Relaxed structures: Pm-3m ScRh3(100) on Fm-3m SrTe(100)

8 cells of ScRh3(100) on 5 of SrTe(100), with [01-1] along [01-3]; the film is strained by −4.0% and −4.0% in the plane and +4.6% along its normal. The learned potential PET-MAD placed the film on the substrate, for up to three pairs of terminations. DFT then relaxed up to 6 Å on each side of the interface, with the rest of the substrate held and the rest of the film rigid, and the same atoms of each slab alone.

The interface (72 Rh, 24 Sc, 30 Sr and 30 Te atoms), relaxed in r2SCAN+rVV10:
156
Lattice="4.723 9.446 0 -9.446 4.723 0 0 0 43.2" pbc="T T F"
Te -9.442 4.727 6.885
Te -4.719 4.727 6.885
Te 0.004 4.727 6.885
Te -4.719 9.45 6.885
Te 0.004 9.45 6.885
Sr -2.355 2.364 7.011
Sr -7.078 7.087 7.011
Sr -2.355 7.087 7.011
Sr 2.368 7.087 7.011
Sr -2.355 11.81 7.011
Sr -9.439 4.728 10.227
Sr -4.716 4.728 10.227
Sr 0.007 4.728 10.227
Sr -4.716 9.45 10.227
Sr 0.007 9.45 10.227
Te -2.358 2.365 10.27
Te -7.081 7.089 10.27
Te -2.358 7.089 10.27
Te 2.365 7.089 10.27
Te -2.358 11.812 10.27
Te 0 0 13.577
Sr -2.361 2.361 13.577
Te -4.723 4.723 13.577
Te 0 4.723 13.577
Sr -7.085 7.085 13.577
Sr -2.361 7.085 13.577
Sr 2.361 7.085 13.577
Te -4.723 9.446 13.577
Te 0 9.446 13.577
Sr -2.362 11.808 13.577
Sr 0 0 16.916
Te -2.361 2.361 16.916
Sr -4.723 4.723 16.916
Sr 0 4.723 16.916
Te -7.085 7.085 16.916
Te -2.361 7.085 16.916
Te 2.361 7.085 16.916
Sr -4.723 9.446 16.916
Sr 0 9.446 16.916
Te -2.362 11.808 16.916
Te -0.02 4.737 20.189
Te -4.743 4.752 20.195
Sr 2.351 7.096 20.247
Te -4.732 9.458 20.224
Te -0.023 9.461 20.203
Sr -2.371 2.362 20.255
Te -9.443 4.723 20.265
Sr -7.115 7.1 20.282
Sr -2.375 7.112 20.276
Sr -2.365 11.828 20.275
Sr -4.687 4.81 23.446
Sr -0.12 4.751 23.448
Sr 0.046 9.434 23.48
Sr -4.736 9.496 23.51
Te -2.387 2.341 23.579
Te 2.324 7.044 23.584
Sr 4.672 9.4 23.629
Te -7.237 7.116 23.818
Te -2.371 7.16 23.772
Te -2.27 11.914 23.82
Rh 1.31 6.144 25.943
Rh -3.038 3.31 26.024
Rh -5.691 3.731 26.038
Rh -3.855 5.87 26.039
Rh -5.883 7.705 26.046
Rh 3.136 8.156 26.016
Rh -3.354 8.49 26.006
Rh -1.524 10.493 25.978
Rh -1.027 1.52 26.053
Rh 0.864 3.514 26.06
Rh -7.641 5.566 26.127
Rh -0.683 7.943 26.127
Rh -3.666 12.341 26.125
Rh -1.273 5.312 26.185
Rh 1.063 10.034 26.267
Rh -5.387 10.273 26.266
Sc -9.412 4.74 28.031
Sc -4.671 2.365 28.073
Sc -1.034 3.44 28.078
Sc -5.695 5.897 28.063
Sc -2.305 7.092 28.113
Sc 1.426 8.097 28.066
Sc -7.043 9.423 28.082
Sc -3.235 10.563 28.078
Rh -7.022 3.62 28.276
Rh -3.372 4.655 28.277
Rh 0.09 5.87 28.293
Rh -8.106 7.013 28.302
Rh -4.636 8.343 28.279
Rh -0.899 9.377 28.285
Rh -5.625 11.782 28.332
Rh -2.271 1.149 28.355
Rh -0.435 1.744 30.233
Rh -2.818 2.912 30.245
Rh -5.162 4.127 30.203
Rh 0.716 4.116 30.213
Rh -7.532 5.292 30.232
Rh -1.66 5.273 30.233
Rh -4.005 6.504 30.214
Rh 1.947 6.461 30.22
Rh -0.434 7.616 30.234
Rh -6.362 7.652 30.232
Rh -2.77 8.842 30.215
Rh 3.099 8.834 30.231
Rh -5.146 10.008 30.243
Rh 0.727 9.989 30.245
Rh -1.619 11.216 30.213
Rh -3.974 12.385 30.236
Rh -2.218 1.152 32.276
Sc -4.579 2.334 32.251
Rh -6.941 3.513 32.276
Sc -1.037 3.514 32.251
Sc -9.302 4.695 32.251
Rh -3.399 4.694 32.276
Sc -5.76 5.876 32.251
Rh 0.143 5.875 32.276
Rh -8.122 7.056 32.276
Sc -2.218 7.057 32.251
Rh -4.58 8.236 32.276
Sc 1.325 8.237 32.251
Sc -6.941 9.418 32.251
Rh -1.038 9.417 32.276
Sc -3.398 10.599 32.251
Rh -5.761 11.779 32.276
Rh -0.445 1.742 34.284
Rh -2.807 2.922 34.283
Rh -5.168 4.103 34.284
Rh 0.735 4.102 34.283
Rh -7.53 5.283 34.283
Rh -1.626 5.284 34.284
Rh -3.988 6.464 34.283
Rh 1.917 6.465 34.284
Rh -6.349 7.645 34.284
Rh -0.446 7.645 34.283
Rh -2.807 8.826 34.284
Rh 3.096 8.825 34.283
Rh -5.169 10.006 34.283
Rh 0.736 10.007 34.284
Rh -1.627 11.187 34.283
Rh -3.987 12.368 34.284
Rh -2.213 1.152 36.28
Sc -4.575 2.331 36.322
Rh -6.936 3.513 36.28
Sc -1.033 3.512 36.322
Sc -9.298 4.692 36.322
Rh -3.394 4.694 36.28
Sc -5.756 5.873 36.322
Rh 0.148 5.875 36.28
Rh -8.117 7.056 36.28
Sc -2.213 7.054 36.322
Rh -4.575 8.236 36.28
Sc 1.329 8.235 36.322
Sc -6.936 9.415 36.322
Rh -1.032 9.417 36.28
Sc -3.394 10.596 36.322
Rh -5.755 11.779 36.28

The strained slab of Pm-3m ScRh3(100) alone (72 Rh and 24 Sc atoms), relaxed in r2SCAN+rVV10:
96
Lattice="4.723 9.446 0 -9.446 4.723 0 0 0 24" pbc="T T F"
Rh -1.089 1.301 6.843
Rh 0.733 3.342 6.843
Rh -5.812 3.663 6.843
Rh -3.989 5.704 6.843
Rh 1.273 6.024 6.843
Rh 3.095 8.065 6.843
Rh -3.45 8.386 6.843
Rh -1.628 10.427 6.843
Rh -3.04 3.135 7.024
Rh -1.352 5.242 7.025
Rh -7.763 5.497 7.023
Rh -6.076 7.604 7.025
Rh -0.678 7.858 7.024
Rh 1.01 9.966 7.025
Rh -5.401 10.22 7.024
Rh -3.714 12.327 7.025
Sc -0.034 0.037 8.878
Sc -4.757 2.398 8.878
Sc -0.91 3.427 8.878
Sc 2.328 4.76 8.878
Sc -5.633 5.788 8.878
Sc -2.395 7.122 8.878
Sc 1.452 8.149 8.878
Sc -3.272 10.511 8.878
Rh -2.353 1.236 9.116
Rh -7.076 3.598 9.116
Rh -3.282 4.653 9.115
Rh 0.009 5.96 9.115
Rh -8.004 7.015 9.115
Rh -4.714 8.321 9.116
Rh -0.92 9.376 9.115
Rh -5.643 11.738 9.115
Rh -0.436 1.762 11.025
Rh -5.16 4.124 11.025
Rh 0.711 4.14 11.025
Rh -4.012 6.502 11.025
Rh 1.925 6.486 11.025
Rh -2.798 8.847 11.025
Rh 3.073 8.863 11.025
Rh -1.65 11.225 11.025
Rh -2.813 2.93 11.059
Rh -7.536 5.292 11.059
Rh -1.652 5.302 11.059
Rh -6.375 7.663 11.059
Rh -0.451 7.653 11.059
Rh -5.174 10.015 11.059
Rh 0.71 10.025 11.059
Rh -4.013 12.386 11.059
Rh -2.233 1.164 13.094
Sc -4.594 2.345 13.07
Rh -6.956 3.525 13.094
Sc -1.052 3.526 13.07
Sc -9.317 4.707 13.07
Rh -3.414 4.706 13.094
Sc -5.775 5.888 13.07
Rh 0.128 5.887 13.094
Rh -8.137 7.067 13.094
Sc -2.233 7.068 13.07
Rh -4.595 8.248 13.094
Sc 1.31 8.249 13.07
Sc -6.955 9.43 13.07
Rh -1.053 9.429 13.094
Sc -3.413 10.611 13.07
Rh -5.776 11.79 13.094
Rh -0.46 1.753 15.103
Rh -2.822 2.933 15.102
Rh -5.183 4.115 15.103
Rh 0.72 4.114 15.102
Rh -7.545 5.295 15.102
Rh -1.641 5.296 15.103
Rh -4.003 6.476 15.102
Rh 1.902 6.476 15.103
Rh -6.364 7.657 15.103
Rh -0.461 7.656 15.102
Rh -2.821 8.838 15.103
Rh 3.082 8.837 15.102
Rh -5.184 10.018 15.102
Rh 0.721 10.019 15.103
Rh -1.641 11.199 15.102
Rh -4.002 12.38 15.103
Rh -2.228 1.163 17.099
Sc -4.59 2.343 17.141
Rh -6.951 3.525 17.099
Sc -1.048 3.523 17.141
Sc -9.313 4.704 17.141
Rh -3.409 4.706 17.099
Sc -5.771 5.885 17.141
Rh 0.133 5.887 17.099
Rh -8.132 7.067 17.099
Sc -2.228 7.066 17.141
Rh -4.59 8.248 17.099
Sc 1.314 8.246 17.141
Sc -6.951 9.427 17.141
Rh -1.047 9.429 17.099
Sc -3.409 10.608 17.141
Rh -5.77 11.79 17.099

The interface (72 Rh, 24 Sc, 30 Sr and 30 Te atoms), relaxed in r2SCAN+rVV10:
156
Lattice="4.723 9.446 0 -9.446 4.723 0 0 0 43.2" pbc="T T F"
Te -9.442 4.727 6.817
Te -4.719 4.727 6.817
Te 0.004 4.727 6.817
Te -4.719 9.45 6.817
Te 0.004 9.45 6.817
Sr -2.355 2.364 6.943
Sr -7.078 7.087 6.943
Sr -2.355 7.087 6.943
Sr 2.368 7.087 6.943
Sr -2.355 11.81 6.943
Te -2.358 2.365 10.201
Sr -9.439 4.728 10.158
Sr -4.716 4.728 10.158
Sr 0.007 4.728 10.158
Te -7.081 7.089 10.201
Te -2.358 7.089 10.201
Te 2.365 7.089 10.201
Sr -4.716 9.45 10.158
Sr 0.007 9.45 10.158
Te -2.358 11.812 10.201
Te 0 0 13.508
Sr -2.361 2.361 13.508
Te -4.723 4.723 13.508
Te 0 4.723 13.508
Sr -7.085 7.085 13.508
Sr -2.361 7.085 13.508
Sr 2.361 7.085 13.508
Te -4.723 9.446 13.508
Te 0 9.446 13.508
Sr -2.362 11.808 13.508
Sr 0 0 16.848
Te -2.361 2.361 16.848
Sr -4.723 4.723 16.848
Sr 0 4.723 16.848
Te -7.085 7.085 16.848
Te -2.361 7.085 16.848
Te 2.361 7.085 16.848
Sr -4.723 9.446 16.848
Sr 0 9.446 16.848
Te -2.362 11.808 16.848
Sr -7.089 7.091 20.042
Te -4.715 4.713 20.149
Sr -2.37 2.372 20.218
Te -0.015 4.746 20.159
Sr -2.361 7.082 20.217
Sr 2.365 7.094 20.219
Te -0.005 9.447 20.168
Te 4.704 9.44 20.156
Te -4.71 9.463 20.152
Sr -2.371 11.809 20.217
Te -7.077 7.103 23.154
Sr -4.793 4.818 23.44
Sr -4.815 9.405 23.447
Sr -0.012 9.446 23.41
Sr 0.058 4.632 23.463
Sr -9.353 4.811 23.456
Te -2.479 2.438 23.702
Te -2.284 7.022 23.738
Te 2.433 7.199 23.737
Te -2.431 11.727 23.704
Sc -7.093 7.132 26.121
Rh -3.677 2.507 26.169
Rh -1.082 7.147 26.185
Rh 2.389 8.439 26.181
Rh -2.417 10.564 26.174
Sc -1.299 1.404 26.407
Sc -6.098 3.519 26.411
Sc -2.353 4.806 26.357
Rh -4.797 5.842 26.441
Sc 1.297 6.057 26.425
Sc -3.486 8.176 26.429
Rh -5.832 9.442 26.445
Sc -4.737 11.859 26.357
Rh 0.059 3.698 26.461
Rh -8.408 4.853 26.457
Sc -0.002 9.54 26.633
Rh 0.57 1.87 28.415
Rh -1.817 3.069 28.4
Rh -4.184 4.166 28.399
Rh 1.789 4.197 28.413
Rh -6.55 5.377 28.401
Rh -0.573 5.418 28.398
Rh -2.94 6.514 28.402
Rh 2.977 6.588 28.402
Rh -5.335 7.7 28.398
Rh 0.613 7.742 28.409
Rh -1.795 8.887 28.408
Rh 4.074 8.954 28.402
Rh -4.121 10.066 28.395
Rh 1.764 10.151 28.411
Rh -0.651 11.3 28.41
Rh -3.023 12.432 28.4
Sc -1.201 1.277 30.431
Rh -3.576 2.449 30.44
Sc -5.951 3.611 30.428
Rh -0.01 3.624 30.443
Rh -8.3 4.797 30.442
Sc -2.378 4.793 30.434
Rh -4.749 5.957 30.439
Sc 1.188 5.973 30.429
Sc -7.103 7.149 30.434
Rh -1.183 7.14 30.439
Sc -3.563 8.306 30.425
Rh 2.359 8.349 30.441
Rh -5.91 9.504 30.441
Sc -0.019 9.518 30.417
Rh -2.397 10.679 30.439
Sc -4.743 11.873 30.434
Rh 0.571 1.839 32.46
Rh -1.79 3.021 32.461
Rh -4.152 4.201 32.46
Rh 1.752 4.202 32.461
Rh -6.513 5.383 32.461
Rh -0.61 5.381 32.46
Rh -2.971 6.563 32.461
Rh 2.932 6.562 32.46
Rh -5.333 7.743 32.46
Rh 0.571 7.744 32.461
Rh -1.791 8.924 32.46
Rh 4.114 8.925 32.461
Rh -4.152 10.105 32.461
Rh 1.752 10.104 32.46
Rh -0.609 11.286 32.461
Rh -2.971 12.466 32.46
Sc -1.2 1.252 34.452
Rh -3.563 2.432 34.474
Sc -5.923 3.613 34.452
Rh -0.02 3.612 34.474
Rh -8.286 4.793 34.474
Sc -2.381 4.794 34.452
Rh -4.744 5.974 34.474
Sc 1.162 5.975 34.452
Sc -7.104 7.156 34.452
Rh -1.201 7.154 34.474
Sc -3.561 8.336 34.452
Rh 2.341 8.335 34.474
Rh -5.924 9.516 34.474
Sc -0.019 9.517 34.452
Rh -2.382 10.697 34.474
Sc -4.742 11.879 34.452
Rh 0.573 1.836 36.426
Rh -1.789 3.02 36.426
Rh -4.15 4.197 36.426
Rh 1.753 4.2 36.426
Rh -6.512 5.381 36.426
Rh -0.608 5.378 36.426
Rh -2.97 6.562 36.426
Rh 2.934 6.559 36.426
Rh -5.331 7.739 36.426
Rh 0.572 7.743 36.426
Rh -1.789 8.92 36.426
Rh 4.114 8.924 36.426
Rh -4.151 10.104 36.426
Rh 1.754 10.101 36.426
Rh -0.609 11.285 36.426
Rh -2.969 12.462 36.426

The strained slab of Pm-3m ScRh3(100) alone (72 Rh and 24 Sc atoms), relaxed in r2SCAN+rVV10:
96
Lattice="4.723 9.446 0 -9.446 4.723 0 0 0 24" pbc="T T F"
Sc -1.2 1.253 6.902
Sc -5.923 3.614 6.902
Sc -2.381 4.795 6.902
Sc 1.161 5.976 6.902
Sc -7.104 7.156 6.902
Sc -3.562 8.337 6.902
Sc -0.02 9.518 6.902
Sc -4.743 11.879 6.902
Rh -3.562 2.434 7.043
Rh -0.02 3.614 7.043
Rh -8.285 4.795 7.043
Rh -4.743 5.976 7.043
Rh -1.201 7.157 7.043
Rh 2.342 8.337 7.043
Rh -5.924 9.518 7.043
Rh -2.381 10.699 7.043
Rh 0.571 1.843 9.009
Rh -1.791 3.023 9.01
Rh -4.152 4.204 9.009
Rh 1.751 4.204 9.01
Rh -6.514 5.385 9.01
Rh -0.61 5.385 9.009
Rh -2.971 6.566 9.01
Rh 2.932 6.566 9.009
Rh -5.333 7.747 9.009
Rh 0.571 7.746 9.01
Rh -1.791 8.927 9.009
Rh 4.113 8.927 9.01
Rh -4.152 10.108 9.01
Rh 1.752 10.108 9.009
Rh -0.61 11.289 9.01
Rh -2.971 12.47 9.009
Sc -1.2 1.252 11.012
Sc -5.923 3.614 11.012
Sc -2.381 4.795 11.012
Sc 1.161 5.975 11.012
Sc -7.104 7.156 11.012
Sc -3.562 8.337 11.012
Sc -0.02 9.518 11.012
Sc -4.743 11.879 11.012
Rh -3.562 2.433 11.057
Rh -0.019 3.614 11.057
Rh -8.285 4.794 11.057
Rh -4.742 5.975 11.057
Rh -1.2 7.156 11.057
Rh 2.342 8.337 11.057
Rh -5.923 9.517 11.057
Rh -2.381 10.698 11.057
Rh 0.57 1.842 13.062
Rh -1.791 3.024 13.062
Rh -4.153 4.204 13.062
Rh 1.752 4.205 13.062
Rh -6.514 5.386 13.062
Rh -0.61 5.385 13.062
Rh -2.971 6.567 13.062
Rh 2.932 6.565 13.062
Rh -5.333 7.746 13.062
Rh 0.571 7.747 13.062
Rh -1.791 8.927 13.062
Rh 4.113 8.928 13.062
Rh -4.152 10.109 13.062
Rh 1.751 10.108 13.062
Rh -0.61 11.29 13.062
Rh -2.972 12.469 13.062
Sc -1.2 1.255 15.053
Rh -3.563 2.435 15.076
Sc -5.923 3.617 15.053
Rh -0.021 3.615 15.076
Rh -8.286 4.796 15.076
Sc -2.381 4.797 15.053
Rh -4.744 5.977 15.076
Sc 1.161 5.978 15.053
Sc -7.104 7.159 15.053
Rh -1.202 7.158 15.076
Sc -3.562 8.34 15.053
Rh 2.341 8.338 15.076
Rh -5.925 9.519 15.076
Sc -0.02 9.52 15.053
Rh -2.382 10.7 15.076
Sc -4.743 11.882 15.053
Rh 0.573 1.839 17.028
Rh -1.79 3.023 17.028
Rh -4.151 4.2 17.028
Rh 1.752 4.204 17.028
Rh -6.513 5.385 17.028
Rh -0.608 5.381 17.028
Rh -2.971 6.565 17.028
Rh 2.934 6.562 17.028
Rh -5.331 7.743 17.028
Rh 0.572 7.746 17.028
Rh -1.789 8.923 17.028
Rh 4.114 8.927 17.028
Rh -4.151 10.108 17.028
Rh 1.753 10.104 17.028
Rh -0.609 11.288 17.028
Rh -2.97 12.466 17.028
